Relaxed structures from a DFT study of the aqueous cleavage of the Ti-N bond of Ti(NH2)3-NHTi(NH2)3 (a cluster model of a nitrogen-rich nitride of Ti) by H2O2 (keeping its O-O bond); 3 further explicit waters

They can include metastable forms and fragments. Learned potentials proposed many of the starting structures.

The products' complex (21 H, 7 N, 5 O and 2 Ti atoms, singlet), relaxed in B3LYP-D4 in a continuum of water:
35
pbc="F F F"
N -2.5 2.335 -1.255
Ti -1.36 0.374 -0.233
N -2.46 -0.417 -2.369
N -3.432 0.122 0.59
N 0.23 0.913 -1.68
Ti 2.929 -0.538 0.962
N 1.999 1.242 1.919
N 1.185 -1.412 2.009
N 2.674 -2.544 -0.027
O 4.677 -1.258 1.316
O 4.459 0.034 1.974
O 2.838 0.212 -0.556
O -0.839 -1.248 0.073
O -0.758 1.345 1.058
H -2.034 2.673 -2.099
H -3.472 2.153 -1.518
H -2.06 -1.316 -2.647
H -3.469 -0.563 -2.287
H -3.39 -0.361 1.491
H -3.908 1.011 0.761
H 0.253 1.913 -1.887
H 2.486 2.092 1.629
H 1.003 1.339 1.636
H 1.318 -2.391 2.272
H 0.374 -1.378 1.342
H 3.379 -2.653 -0.759
H 1.762 -2.639 -0.482
H 2.778 -3.346 0.601
H 2.027 1.225 2.941
H -4.051 -0.433 -0.007
H -2.327 0.218 -3.159
H 1.158 0.666 -1.29
H -2.517 3.12 -0.6
H 0.148 0.432 -2.579
H 0.9 -0.923 2.86

An intermediate (21 H, 7 N, 5 O and 2 Ti atoms, singlet), relaxed in B3LYP-D4 in a continuum of water:
35
pbc="F F F"
N 1.851 1.889 0.484
Ti 1.563 -0.716 0.824
N 3.402 -0.309 2.078
N 3.246 -0.412 -0.91
N 0.243 -0.519 -0.889
Ti -1.811 -0.96 -0.725
N -2.155 0.52 -2.416
N -3.986 -0.53 -0.414
N -1.688 1.077 0.538
O -1.824 -1.401 2.193
O -1.842 -2.012 0.886
O -1.954 -2.257 -1.778
O 0.438 -0.28 2.112
O 1.725 -2.416 0.842
H 2.773 2.206 0.175
H 1.672 2.343 1.383
H 4.229 -0.819 1.756
H 3.236 -0.606 3.042
H 2.921 0.224 -1.64
H 4.143 -0.043 -0.586
H 0.63 -1.098 -1.638
H -1.367 0.504 -3.069
H -2.982 0.273 -2.965
H -4.222 -0.667 0.572
H -4.581 -1.169 -0.948
H -1.421 1.91 0.011
H -0.928 0.882 1.205
H -2.513 1.328 1.085
H -2.274 1.494 -2.129
H 3.448 -1.303 -1.369
H 3.664 0.678 2.119
H 0.353 0.443 -1.219
H 1.175 2.285 -0.173
H -0.883 -0.959 2.219
H -4.282 0.419 -0.654

The reactants' complex (21 H, 7 N, 5 O and 2 Ti atoms, singlet), relaxed in B3LYP-D4 in a continuum of water:
35
pbc="F F F"
N -1.269 -2.997 -0.365
Ti -0.977 -0.741 0.756
N 0.298 -2.38 2.172
N -2.589 -1.573 2.114
N 0.808 -0.702 -0.44
Ti 1.457 1.047 -1.505
N 0.305 0.833 -3.041
N 1.906 1.665 0.623
N 1.712 3.252 -1.786
O -1.069 2.755 0.544
O -0.907 2.194 -0.783
O 2.952 0.581 -2.074
O -0.531 0.574 1.815
O -2.076 -0.056 -0.405
H -1.355 -2.848 -1.373
H -0.481 -3.633 -0.231
H 0.579 -1.949 3.056
H -0.231 -3.222 2.412
H -3.393 -0.941 2.123
H -2.944 -2.491 1.839
H 1.587 -1.003 0.154
H -0.692 1.051 -3.069
H 0.599 0.513 -3.964
H 1.15 1.291 1.221
H 2.781 1.241 0.938
H 2.544 3.646 -1.34
H 1.768 3.488 -2.779
H 0.902 3.752 -1.409
H -0.856 1.948 1.139
H -2.275 -1.658 3.084
H 1.157 -2.699 1.718
H 0.736 -1.43 -1.155
H -2.107 -3.509 -0.079
H -1.468 1.336 -0.724
H 1.98 2.665 0.816

An intermediate (21 H, 7 N, 5 O and 2 Ti atoms, singlet), relaxed in B3LYP-D4 in a continuum of water:
35
pbc="F F F"
N -1.61 -2.954 -0.306
Ti -1.16 -0.816 0.718
N 0.062 -2.231 2.031
N -2.885 -1.591 1.934
N 0.505 -0.712 -0.537
Ti 0.991 1.15 -1.585
N 2.884 0.709 -1.925
N 1.798 1.653 0.628
N 1.489 3.334 -1.874
O -0.917 2.738 0.257
O -0.804 2.011 -0.997
O 0.353 0.769 -3.101
O -0.794 0.49 1.739
O -2.355 -0.136 -0.563
H -0.815 -3.313 -0.841
H -1.889 -3.707 0.327
H -0.357 -2.378 2.953
H 0.231 -3.16 1.637
H -3.685 -1.802 1.331
H -2.701 -2.438 2.477
H 1.359 -0.938 -0.021
H 3.258 0.414 -2.827
H 3.666 0.905 -1.3
H 1.108 1.276 1.286
H 2.692 1.205 0.834
H 2.458 3.556 -1.641
H 1.346 3.622 -2.845
H 0.889 3.929 -1.298
H -0.901 1.993 0.918
H -3.204 -0.882 2.6
H 0.982 -1.818 2.203
H 0.45 -1.426 -1.268
H -2.375 -2.842 -0.975
H -1.974 0.745 -0.822
H 1.907 2.644 0.851

A reactant or product on its own (7 H, 3 N, 2 O and 1 Ti atoms, singlet), relaxed in B3LYP-D4 in a continuum of water:
13
pbc="F F F"
N -1.417 1.375 0.006
Ti -0.257 -0.108 0.203
N 0.705 -0.175 1.832
N 1.173 -0.031 -1.393
O -1.11 -1.584 -0.068
O -1.749 -2.792 -0.294
H -2.375 1.389 -0.348
H -1.173 2.298 0.374
H 1.038 0.673 2.3
H 0.877 -0.985 2.43
H 1.768 0.804 -1.351
H 1.801 -0.842 -1.38
H 0.719 -0.023 -2.312
